Relaxed crystal structures

Fe4GaAl3 (I4/mmm), relaxed in r2SCAN:
{"group": "I4/mmm", "cell": {"a": 6.167, "c": 5.372}, "sites": [["Fe", "8f", 0.25, 0.25, 0.25], ["Ga", "2a", 0, 0, 0], ["Al", "2b", 0, 0, 0.5], ["Al", "4c", 0, 0.5, 0]]}

Fe2Co2Al (I4/mmm), relaxed in r2SCAN:
{"group": "I4/mmm", "cell": {"a": 2.84, "c": 14.315}, "sites": [["Al", "2a", 0, 0, 0], ["Co", "4e", 0, 0, 0.3965], ["Fe", "4e", 0, 0, 0.1967]]}
